Relaxed structures from a DFT study of Ir(MeCp)(chd) adsorbed on Ir(111) precovered with 5.6 NH per nm²

They can include metastable forms and reference structures, such as a clean host or a free molecule. Learned potentials proposed many of the starting structures, and made any amorphous part.

A slab (C12H24Ir151N9), relaxed in rev-vdW-DF2 with the first 100 atoms held:
196
Lattice="13.643 0 0 -6.8215 11.8152 0 0 0 32.5" pbc="T T F"
Ir 1.364 0.788 6
Ir 4.093 0.788 6
Ir 6.821 0.788 6
Ir 9.55 0.788 6
Ir 12.279 0.788 6
Ir 0 3.151 6
Ir 2.729 3.151 6
Ir 5.457 3.151 6
Ir 8.186 3.151 6
Ir 10.914 3.151 6
Ir -1.364 5.514 6
Ir 1.364 5.514 6
Ir 4.093 5.514 6
Ir 6.822 5.514 6
Ir 9.55 5.514 6
Ir -2.729 7.877 6
Ir 0 7.877 6
Ir 2.729 7.877 6
Ir 5.457 7.877 6
Ir 8.186 7.877 6
Ir -4.093 10.24 6
Ir -1.364 10.24 6
Ir 1.364 10.24 6
Ir 4.093 10.24 6
Ir 6.822 10.24 6
Ir 0 0 8.228
Ir 2.729 0 8.228
Ir 5.457 0 8.228
Ir 8.186 0 8.228
Ir 10.914 0 8.228
Ir -1.364 2.363 8.228
Ir 1.364 2.363 8.228
Ir 4.093 2.363 8.228
Ir 6.822 2.363 8.228
Ir 9.55 2.363 8.228
Ir -2.729 4.726 8.228
Ir 0 4.726 8.228
Ir 2.729 4.726 8.228
Ir 5.457 4.726 8.228
Ir 8.186 4.726 8.228
Ir -4.093 7.089 8.228
Ir -1.364 7.089 8.228
Ir 1.364 7.089 8.228
Ir 4.093 7.089 8.228
Ir 6.821 7.089 8.228
Ir -5.457 9.452 8.228
Ir -2.729 9.452 8.228
Ir 0 9.452 8.228
Ir 2.729 9.452 8.228
Ir 5.457 9.452 8.228
Ir 0 1.575 10.456
Ir 2.729 1.575 10.456
Ir 5.457 1.575 10.456
Ir 8.186 1.575 10.456
Ir 10.914 1.575 10.456
Ir -1.364 3.938 10.456
Ir 1.364 3.938 10.456
Ir 4.093 3.938 10.456
Ir 6.822 3.938 10.456
Ir 9.55 3.938 10.456
Ir -2.729 6.301 10.456
Ir 0 6.301 10.456
Ir 2.729 6.301 10.456
Ir 5.457 6.301 10.456
Ir 8.186 6.301 10.456
Ir -4.093 8.665 10.456
Ir -1.364 8.665 10.456
Ir 1.364 8.665 10.456
Ir 4.093 8.665 10.456
Ir 6.821 8.665 10.456
Ir -5.457 11.027 10.456
Ir -2.729 11.027 10.456
Ir 0 11.027 10.456
Ir 2.729 11.027 10.456
Ir 5.457 11.027 10.456
Ir 1.364 0.788 12.684
Ir 4.093 0.788 12.684
Ir 6.821 0.788 12.684
Ir 9.55 0.788 12.684
Ir 12.279 0.788 12.684
Ir 0 3.151 12.684
Ir 2.729 3.151 12.684
Ir 5.457 3.151 12.684
Ir 8.186 3.151 12.684
Ir 10.914 3.151 12.684
Ir -1.364 5.514 12.684
Ir 1.364 5.514 12.684
Ir 4.093 5.514 12.684
Ir 6.822 5.514 12.684
Ir 9.55 5.514 12.684
Ir -2.729 7.877 12.684
Ir 0 7.877 12.684
Ir 2.729 7.877 12.684
Ir 5.457 7.877 12.684
Ir 8.186 7.877 12.684
Ir -4.093 10.24 12.684
Ir -1.364 10.24 12.684
Ir 1.364 10.24 12.684
Ir 4.093 10.24 12.684
Ir 6.822 10.24 12.684
Ir 13.64 -0.001 14.845
Ir 2.733 0 14.925
Ir 8.189 0.008 14.89
Ir -1.358 2.361 14.928
Ir 1.365 2.359 14.93
Ir 4.089 2.37 14.891
Ir 6.813 2.36 14.92
Ir 9.547 2.36 14.851
Ir 0 4.728 14.859
Ir 2.725 4.735 14.927
Ir 5.456 4.727 14.865
Ir 8.175 4.724 14.93
Ir 10.917 4.714 14.902
Ir -1.36 7.09 14.912
Ir 1.361 7.096 14.916
Ir 4.114 7.079 14.915
Ir 6.821 7.086 14.86
Ir 9.545 7.094 14.904
Ir 0.005 9.44 14.922
Ir 5.457 9.447 14.929
Ir -5.456 9.451 14.924
Ir -2.727 9.46 14.871
Ir 2.737 9.455 14.88
Ir -1.36 11.807 14.912
Ir 4.089 11.809 14.926
Ir 5.495 1.534 17.147
Ir -0.004 1.568 17.132
Ir 8.149 1.601 17.145
Ir 10.899 1.575 17.118
Ir -1.357 3.928 17.14
Ir 6.805 3.905 17.126
Ir 4.057 3.962 17.14
Ir -2.756 6.273 17.067
Ir 2.734 6.317 17.119
Ir -1.366 8.625 17.138
Ir -4.088 8.681 17.118
Ir 6.823 8.656 17.108
Ir -5.503 11.011 17.129
Ir 0.043 11.038 17.117
Ir 5.4 11.006 17.141
Ir 2.739 1.608 17.157
Ir 1.403 3.907 17.157
Ir 9.561 3.982 17.158
Ir -0.038 6.31 17.156
Ir 8.26 6.288 17.178
Ir 4.118 8.669 17.167
Ir -2.739 11.017 17.223
Ir 2.748 11.042 17.158
Ir 5.457 6.308 17.27
Ir 1.302 8.632 17.312
N 4.1 0.841 18.434
N 9.545 2.376 18.382
N 5.447 4.627 18.42
N 0.022 4.72 18.39
N 6.928 7.14 18.416
N 2.785 7.835 18.44
N -2.714 9.366 18.428
N 1.367 10.325 18.444
N 6.777 11.803 18.385
H 9.566 2.371 19.407
H 5.46 4.606 19.445
H 0.031 4.71 19.414
H 6.956 7.16 19.441
H 6.74 11.813 19.426
H 4.105 0.837 19.458
H 2.803 7.806 19.464
H -2.736 9.345 19.453
H 1.347 10.353 19.468
H 11.156 0.016 19.707
H -4.693 11.056 19.742
H -1.318 2.417 20.14
H 7.384 9.431 20.221
C 11.278 0.502 20.675
C -4.784 10.904 20.831
C 11.879 1.789 20.911
H 1.821 1.291 21.092
C 7.952 9.702 21.129
H -3.759 10.73 21.217
H 8.544 8.809 21.412
H 3.555 9.786 21.383
C 1.473 0.336 21.502
C 3.988 11.81 21.94
Ir 13.008 0.227 22.012
H 2.153 10.692 22.013
C 3.239 10.529 22.131
C 6.978 10.067 22.234
C 11.74 2.099 22.304
H 6.246 9.289 22.481
H -1.551 3.002 22.795
C 1.272 0.278 22.932
C 11.087 0.995 22.936
H 3.404 10.106 23.131
C -6.251 10.907 23.341
H 1.538 1.067 23.638
H 10.853 0.913 23.995
H 7.086 10.747 24.377

A slab (C12H24Ir151N9), relaxed in rev-vdW-DF2 with the first 100 atoms held:
196
Lattice="13.643 0 0 -6.8215 11.8152 0 0 0 32.5" pbc="T T F"
Ir 1.364 0.788 6
Ir 4.093 0.788 6
Ir 6.821 0.788 6
Ir 9.55 0.788 6
Ir 12.279 0.788 6
Ir 0 3.151 6
Ir 2.729 3.151 6
Ir 5.457 3.151 6
Ir 8.186 3.151 6
Ir 10.914 3.151 6
Ir -1.364 5.514 6
Ir 1.364 5.514 6
Ir 4.093 5.514 6
Ir 6.822 5.514 6
Ir 9.55 5.514 6
Ir -2.729 7.877 6
Ir 0 7.877 6
Ir 2.729 7.877 6
Ir 5.457 7.877 6
Ir 8.186 7.877 6
Ir -4.093 10.24 6
Ir -1.364 10.24 6
Ir 1.364 10.24 6
Ir 4.093 10.24 6
Ir 6.822 10.24 6
Ir 0 0 8.228
Ir 2.729 0 8.228
Ir 5.457 0 8.228
Ir 8.186 0 8.228
Ir 10.914 0 8.228
Ir -1.364 2.363 8.228
Ir 1.364 2.363 8.228
Ir 4.093 2.363 8.228
Ir 6.822 2.363 8.228
Ir 9.55 2.363 8.228
Ir -2.729 4.726 8.228
Ir 0 4.726 8.228
Ir 2.729 4.726 8.228
Ir 5.457 4.726 8.228
Ir 8.186 4.726 8.228
Ir -4.093 7.089 8.228
Ir -1.364 7.089 8.228
Ir 1.364 7.089 8.228
Ir 4.093 7.089 8.228
Ir 6.821 7.089 8.228
Ir -5.457 9.452 8.228
Ir -2.729 9.452 8.228
Ir 0 9.452 8.228
Ir 2.729 9.452 8.228
Ir 5.457 9.452 8.228
Ir 0 1.575 10.456
Ir 2.729 1.575 10.456
Ir 5.457 1.575 10.456
Ir 8.186 1.575 10.456
Ir 10.914 1.575 10.456
Ir -1.364 3.938 10.456
Ir 1.364 3.938 10.456
Ir 4.093 3.938 10.456
Ir 6.822 3.938 10.456
Ir 9.55 3.938 10.456
Ir -2.729 6.301 10.456
Ir 0 6.301 10.456
Ir 2.729 6.301 10.456
Ir 5.457 6.301 10.456
Ir 8.186 6.301 10.456
Ir -4.093 8.665 10.456
Ir -1.364 8.665 10.456
Ir 1.364 8.665 10.456
Ir 4.093 8.665 10.456
Ir 6.821 8.665 10.456
Ir -5.457 11.027 10.456
Ir -2.729 11.027 10.456
Ir 0 11.027 10.456
Ir 2.729 11.027 10.456
Ir 5.457 11.027 10.456
Ir 1.364 0.788 12.684
Ir 4.093 0.788 12.684
Ir 6.821 0.788 12.684
Ir 9.55 0.788 12.684
Ir 12.279 0.788 12.684
Ir 0 3.151 12.684
Ir 2.729 3.151 12.684
Ir 5.457 3.151 12.684
Ir 8.186 3.151 12.684
Ir 10.914 3.151 12.684
Ir -1.364 5.514 12.684
Ir 1.364 5.514 12.684
Ir 4.093 5.514 12.684
Ir 6.822 5.514 12.684
Ir 9.55 5.514 12.684
Ir -2.729 7.877 12.684
Ir 0 7.877 12.684
Ir 2.729 7.877 12.684
Ir 5.457 7.877 12.684
Ir 8.186 7.877 12.684
Ir -4.093 10.24 12.684
Ir -1.364 10.24 12.684
Ir 1.364 10.24 12.684
Ir 4.093 10.24 12.684
Ir 6.822 10.24 12.684
Ir 13.639 0 14.847
Ir 8.186 0.007 14.892
Ir -1.36 2.356 14.931
Ir 1.364 2.36 14.931
Ir 4.09 2.372 14.889
Ir 6.814 2.362 14.917
Ir 9.548 2.368 14.867
Ir -0.001 4.728 14.857
Ir 2.725 4.735 14.926
Ir 5.453 4.725 14.853
Ir 8.185 4.718 14.925
Ir 10.915 4.716 14.915
Ir -4.092 7.095 14.889
Ir -1.369 7.083 14.925
Ir 1.355 7.096 14.92
Ir 4.101 7.087 14.896
Ir 6.828 7.074 14.902
Ir -0.002 9.437 14.927
Ir -5.454 9.454 14.911
Ir -2.725 9.458 14.879
Ir 2.733 9.454 14.884
Ir 5.458 9.452 14.916
Ir -4.089 11.814 14.923
Ir -1.36 11.806 14.916
Ir 4.091 11.812 14.927
Ir 5.495 1.539 17.146
Ir -0.003 1.557 17.133
Ir 8.152 1.601 17.125
Ir 10.892 1.577 17.111
Ir -1.317 3.913 17.125
Ir 6.771 3.91 17.12
Ir -2.733 6.291 17.143
Ir -0.036 6.313 17.147
Ir 2.73 6.312 17.118
Ir 5.499 6.309 17.148
Ir -1.377 8.624 17.138
Ir 6.824 8.614 17.065
Ir -4.133 8.697 17.145
Ir -5.503 11.002 17.134
Ir 0.044 11.036 17.121
Ir 5.405 10.998 17.15
Ir 2.739 1.606 17.157
Ir 1.418 3.909 17.16
Ir 9.551 3.933 17.248
Ir 4.059 3.974 17.161
Ir 8.191 6.336 17.157
Ir 4.16 8.654 17.17
Ir -2.737 11.02 17.222
Ir 2.754 11.025 17.153
Ir 1.317 8.637 17.317
N 4.101 0.843 18.432
N 9.534 2.269 18.432
N 0.038 4.725 18.389
N 5.454 4.733 18.404
N 9.541 5.576 18.442
N 2.813 7.827 18.433
N -2.729 9.374 18.427
N 1.372 10.331 18.449
N 6.786 11.793 18.396
H 0.051 4.718 19.413
H 5.47 4.733 19.429
H 6.766 11.782 19.422
H 4.117 0.852 19.457
H 9.523 2.171 19.465
H 9.533 5.589 19.466
H 2.841 7.8 19.456
H -2.738 9.358 19.452
H 1.363 10.39 19.473
H 11.016 0.376 19.647
H 6.945 1.372 19.846
H 7.766 3.525 19.967
H 11.877 3.02 20.071
C 11.099 0.399 20.733
H -0.221 2.494 20.753
C 6.825 1.773 20.867
C -1.282 2.682 20.999
C 7.454 3.172 20.965
H 5.734 1.814 21.058
H 6.719 3.913 21.339
H 3.38 10.24 21.339
C 11.719 1.436 21.525
C 3.864 11.169 21.632
H -1.323 3.491 21.743
H 0.361 11.603 21.777
C 7.486 0.838 21.862
C 8.636 3.135 21.923
H 9.306 4.003 21.876
Ir 9.591 1.209 22.122
C 11.716 0.995 22.892
C 4.26 11.531 22.959
C 7.767 1.298 23.206
C 8.424 2.576 23.241
H 12.115 1.557 23.734
H 4.088 10.948 23.86
H 7.621 0.7 24.107
H 8.799 3.008 24.171

A slab (C12H24Ir151N9), relaxed in rev-vdW-DF2 with the first 100 atoms held:
196
Lattice="13.643 0 0 -6.8215 11.8152 0 0 0 32.5" pbc="T T F"
Ir 1.364 0.788 6
Ir 4.093 0.788 6
Ir 6.821 0.788 6
Ir 9.55 0.788 6
Ir 12.279 0.788 6
Ir 0 3.151 6
Ir 2.729 3.151 6
Ir 5.457 3.151 6
Ir 8.186 3.151 6
Ir 10.914 3.151 6
Ir -1.364 5.514 6
Ir 1.364 5.514 6
Ir 4.093 5.514 6
Ir 6.822 5.514 6
Ir 9.55 5.514 6
Ir -2.729 7.877 6
Ir 0 7.877 6
Ir 2.729 7.877 6
Ir 5.457 7.877 6
Ir 8.186 7.877 6
Ir -4.093 10.24 6
Ir -1.364 10.24 6
Ir 1.364 10.24 6
Ir 4.093 10.24 6
Ir 6.822 10.24 6
Ir 0 0 8.228
Ir 2.729 0 8.228
Ir 5.457 0 8.228
Ir 8.186 0 8.228
Ir 10.914 0 8.228
Ir -1.364 2.363 8.228
Ir 1.364 2.363 8.228
Ir 4.093 2.363 8.228
Ir 6.822 2.363 8.228
Ir 9.55 2.363 8.228
Ir -2.729 4.726 8.228
Ir 0 4.726 8.228
Ir 2.729 4.726 8.228
Ir 5.457 4.726 8.228
Ir 8.186 4.726 8.228
Ir -4.093 7.089 8.228
Ir -1.364 7.089 8.228
Ir 1.364 7.089 8.228
Ir 4.093 7.089 8.228
Ir 6.821 7.089 8.228
Ir -5.457 9.452 8.228
Ir -2.729 9.452 8.228
Ir 0 9.452 8.228
Ir 2.729 9.452 8.228
Ir 5.457 9.452 8.228
Ir 0 1.575 10.456
Ir 2.729 1.575 10.456
Ir 5.457 1.575 10.456
Ir 8.186 1.575 10.456
Ir 10.914 1.575 10.456
Ir -1.364 3.938 10.456
Ir 1.364 3.938 10.456
Ir 4.093 3.938 10.456
Ir 6.822 3.938 10.456
Ir 9.55 3.938 10.456
Ir -2.729 6.301 10.456
Ir 0 6.301 10.456
Ir 2.729 6.301 10.456
Ir 5.457 6.301 10.456
Ir 8.186 6.301 10.456
Ir -4.093 8.665 10.456
Ir -1.364 8.665 10.456
Ir 1.364 8.665 10.456
Ir 4.093 8.665 10.456
Ir 6.821 8.665 10.456
Ir -5.457 11.027 10.456
Ir -2.729 11.027 10.456
Ir 0 11.027 10.456
Ir 2.729 11.027 10.456
Ir 5.457 11.027 10.456
Ir 1.364 0.788 12.684
Ir 4.093 0.788 12.684
Ir 6.821 0.788 12.684
Ir 9.55 0.788 12.684
Ir 12.279 0.788 12.684
Ir 0 3.151 12.684
Ir 2.729 3.151 12.684
Ir 5.457 3.151 12.684
Ir 8.186 3.151 12.684
Ir 10.914 3.151 12.684
Ir -1.364 5.514 12.684
Ir 1.364 5.514 12.684
Ir 4.093 5.514 12.684
Ir 6.822 5.514 12.684
Ir 9.55 5.514 12.684
Ir -2.729 7.877 12.684
Ir 0 7.877 12.684
Ir 2.729 7.877 12.684
Ir 5.457 7.877 12.684
Ir 8.186 7.877 12.684
Ir -4.093 10.24 12.684
Ir -1.364 10.24 12.684
Ir 1.364 10.24 12.684
Ir 4.093 10.24 12.684
Ir 6.822 10.24 12.684
Ir 13.639 -0.001 14.848
Ir 8.187 0.008 14.895
Ir 1.364 2.357 14.926
Ir 4.091 2.37 14.889
Ir 6.814 2.361 14.922
Ir 9.549 2.366 14.871
Ir 12.282 2.354 14.933
Ir -0.001 4.728 14.854
Ir 2.726 4.737 14.92
Ir 5.455 4.725 14.851
Ir 8.184 4.718 14.923
Ir 10.916 4.717 14.912
Ir -4.093 7.096 14.889
Ir -1.369 7.083 14.926
Ir 1.354 7.096 14.917
Ir 4.103 7.088 14.894
Ir 6.828 7.075 14.9
Ir -0.002 9.438 14.928
Ir -5.454 9.455 14.912
Ir -2.725 9.457 14.88
Ir 2.733 9.455 14.884
Ir 5.458 9.455 14.919
Ir -4.088 11.813 14.921
Ir -1.359 11.806 14.918
Ir 4.092 11.812 14.93
Ir 0 1.56 17.133
Ir 8.15 1.603 17.132
Ir 10.895 1.576 17.122
Ir -1.311 3.916 17.124
Ir 1.422 3.908 17.142
Ir 6.77 3.911 17.128
Ir 4.062 3.974 17.149
Ir -2.732 6.291 17.145
Ir 2.731 6.313 17.113
Ir 5.498 6.309 17.147
Ir -1.376 8.622 17.139
Ir 6.824 8.614 17.065
Ir -4.133 8.697 17.145
Ir -5.503 11.003 17.133
Ir 0.044 11.035 17.123
Ir 5.499 1.539 17.158
Ir 2.741 1.605 17.151
Ir 9.553 3.938 17.227
Ir -0.034 6.312 17.156
Ir 8.187 6.338 17.155
Ir 4.161 8.655 17.171
Ir -2.737 11.02 17.223
Ir 2.758 11.027 17.159
Ir 5.403 11.001 17.161
Ir 1.32 8.633 17.31
N 4.095 0.844 18.434
N 9.534 2.29 18.431
N 0.058 4.715 18.383
N 5.446 4.734 18.406
N 9.533 5.572 18.433
N 2.815 7.826 18.43
N -2.728 9.374 18.428
N 1.373 10.321 18.445
N 6.791 11.799 18.398
H 0.085 4.67 19.421
H 5.438 4.742 19.431
H 6.788 11.805 19.422
H 4.093 0.857 19.459
H 9.53 2.281 19.457
H 9.524 5.561 19.458
H 2.841 7.795 19.454
H -2.739 9.36 19.453
H 1.362 10.346 19.469
H -1.79 3.197 19.808
H 2.453 5.174 19.771
H 2.152 2.906 20.038
H -1.903 5.877 20.174
C -1.931 3.705 20.762
C 2.554 4.893 20.832
C 2.459 3.368 20.993
C -2.009 5.126 20.958
H 3.545 5.268 21.158
H 3.443 2.929 21.25
H 1.265 6.612 21.414
C 1.475 5.565 21.668
C 1.443 3.028 22.067
C 11.554 3.09 22.057
Ir -0.26 4.331 22.062
H 1.222 1.959 22.171
H 11.56 2.02 22.256
C -2.253 5.375 22.352
H -2.366 6.353 22.814
C -2.305 4.118 23.038
C 1.38 5.219 23.068
C 1.384 3.8 23.292
H 1.223 5.933 23.88
H 1.229 3.373 24.285
C 11.057 3.91 24.492
H 9.972 3.845 24.674
H 11.512 2.978 24.854
H -2.195 4.74 25.097

A slab (C12H24Ir151N9), relaxed in rev-vdW-DF2 with the first 100 atoms held:
196
Lattice="13.643 0 0 -6.8215 11.8152 0 0 0 32.5" pbc="T T F"
Ir 1.364 0.788 6
Ir 4.093 0.788 6
Ir 6.821 0.788 6
Ir 9.55 0.788 6
Ir 12.279 0.788 6
Ir 0 3.151 6
Ir 2.729 3.151 6
Ir 5.457 3.151 6
Ir 8.186 3.151 6
Ir 10.914 3.151 6
Ir -1.364 5.514 6
Ir 1.364 5.514 6
Ir 4.093 5.514 6
Ir 6.822 5.514 6
Ir 9.55 5.514 6
Ir -2.729 7.877 6
Ir 0 7.877 6
Ir 2.729 7.877 6
Ir 5.457 7.877 6
Ir 8.186 7.877 6
Ir -4.093 10.24 6
Ir -1.364 10.24 6
Ir 1.364 10.24 6
Ir 4.093 10.24 6
Ir 6.822 10.24 6
Ir 0 0 8.228
Ir 2.729 0 8.228
Ir 5.457 0 8.228
Ir 8.186 0 8.228
Ir 10.914 0 8.228
Ir -1.364 2.363 8.228
Ir 1.364 2.363 8.228
Ir 4.093 2.363 8.228
Ir 6.822 2.363 8.228
Ir 9.55 2.363 8.228
Ir -2.729 4.726 8.228
Ir 0 4.726 8.228
Ir 2.729 4.726 8.228
Ir 5.457 4.726 8.228
Ir 8.186 4.726 8.228
Ir -4.093 7.089 8.228
Ir -1.364 7.089 8.228
Ir 1.364 7.089 8.228
Ir 4.093 7.089 8.228
Ir 6.821 7.089 8.228
Ir -5.457 9.452 8.228
Ir -2.729 9.452 8.228
Ir 0 9.452 8.228
Ir 2.729 9.452 8.228
Ir 5.457 9.452 8.228
Ir 0 1.575 10.456
Ir 2.729 1.575 10.456
Ir 5.457 1.575 10.456
Ir 8.186 1.575 10.456
Ir 10.914 1.575 10.456
Ir -1.364 3.938 10.456
Ir 1.364 3.938 10.456
Ir 4.093 3.938 10.456
Ir 6.822 3.938 10.456
Ir 9.55 3.938 10.456
Ir -2.729 6.301 10.456
Ir 0 6.301 10.456
Ir 2.729 6.301 10.456
Ir 5.457 6.301 10.456
Ir 8.186 6.301 10.456
Ir -4.093 8.665 10.456
Ir -1.364 8.665 10.456
Ir 1.364 8.665 10.456
Ir 4.093 8.665 10.456
Ir 6.821 8.665 10.456
Ir -5.457 11.027 10.456
Ir -2.729 11.027 10.456
Ir 0 11.027 10.456
Ir 2.729 11.027 10.456
Ir 5.457 11.027 10.456
Ir 1.364 0.788 12.684
Ir 4.093 0.788 12.684
Ir 6.821 0.788 12.684
Ir 9.55 0.788 12.684
Ir 12.279 0.788 12.684
Ir 0 3.151 12.684
Ir 2.729 3.151 12.684
Ir 5.457 3.151 12.684
Ir 8.186 3.151 12.684
Ir 10.914 3.151 12.684
Ir -1.364 5.514 12.684
Ir 1.364 5.514 12.684
Ir 4.093 5.514 12.684
Ir 6.822 5.514 12.684
Ir 9.55 5.514 12.684
Ir -2.729 7.877 12.684
Ir 0 7.877 12.684
Ir 2.729 7.877 12.684
Ir 5.457 7.877 12.684
Ir 8.186 7.877 12.684
Ir -4.093 10.24 12.684
Ir -1.364 10.24 12.684
Ir 1.364 10.24 12.684
Ir 4.093 10.24 12.684
Ir 6.822 10.24 12.684
Ir 13.639 0 14.848
Ir 2.733 -0.001 14.921
Ir 8.186 0.008 14.893
Ir -1.36 2.356 14.932
Ir 1.365 2.36 14.929
Ir 4.091 2.372 14.891
Ir 6.814 2.363 14.918
Ir 9.547 2.368 14.868
Ir -0.002 4.727 14.858
Ir 2.725 4.734 14.926
Ir 5.454 4.725 14.853
Ir 8.184 4.718 14.925
Ir 10.916 4.717 14.914
Ir -4.092 7.096 14.889
Ir -1.369 7.083 14.925
Ir 1.355 7.095 14.919
Ir 4.102 7.087 14.896
Ir 6.828 7.075 14.902
Ir -0.002 9.438 14.927
Ir -5.455 9.454 14.911
Ir -2.725 9.457 14.878
Ir 2.733 9.454 14.883
Ir 5.458 9.452 14.916
Ir -1.359 11.807 14.917
Ir 4.091 11.813 14.926
Ir -0.002 1.561 17.136
Ir 8.148 1.602 17.128
Ir 10.891 1.579 17.108
Ir -1.317 3.911 17.133
Ir 6.77 3.911 17.125
Ir -2.732 6.293 17.141
Ir -0.035 6.31 17.148
Ir 2.731 6.311 17.117
Ir 5.499 6.31 17.147
Ir -1.377 8.624 17.138
Ir 6.823 8.615 17.067
Ir -4.133 8.699 17.146
Ir -5.503 11.003 17.135
Ir 0.045 11.035 17.123
Ir 5.404 10.998 17.149
Ir 5.502 1.54 17.156
Ir 2.742 1.606 17.154
Ir 1.418 3.908 17.16
Ir 9.55 3.94 17.235
Ir 4.06 3.976 17.16
Ir 8.19 6.339 17.156
Ir 4.161 8.656 17.174
Ir -2.736 11.02 17.216
Ir 2.756 11.026 17.152
Ir 1.319 8.635 17.308
N 4.104 0.842 18.427
N 9.53 2.285 18.425
N 0.041 4.723 18.394
N 5.451 4.736 18.407
N 9.542 5.579 18.438
N 2.811 7.827 18.432
N -2.728 9.377 18.426
N 1.375 10.323 18.445
N 6.783 11.795 18.389
H 9.52 2.24 19.45
H 0.059 4.711 19.418
H 5.454 4.742 19.431
H 6.739 11.799 19.429
H 4.104 0.845 19.452
H 9.537 5.592 19.462
H 2.825 7.8 19.456
H -2.741 9.373 19.451
H 1.373 10.358 19.47
H 11.431 0.725 19.621
H -4.733 11.077 19.841
H 1.731 1.542 20.151
H 4.44 9.999 20.517
C 11.308 0.424 20.661
H 11.736 3.15 20.837
C -4.669 11.349 20.908
C 2.027 1.055 21.097
C 4.359 10.889 21.141
H -3.684 10.986 21.267
H 2.996 1.51 21.388
H 7.694 9.601 21.399
H 10.137 3.198 21.621
C 11.166 2.808 21.715
C -5.765 10.641 21.692
C 11.164 1.312 21.788
Ir 12.945 0.033 22.079
C 0.986 1.353 22.16
H 0.753 2.417 22.288
C 4.088 10.94 22.547
H 11.605 3.258 22.616
C 10.902 0.498 22.945
C -5.894 10.948 23.099
H 3.947 10.084 23.203
C 0.915 0.546 23.36
H 7.582 10.212 23.887
H 10.746 0.87 23.955
H 0.734 0.946 24.36
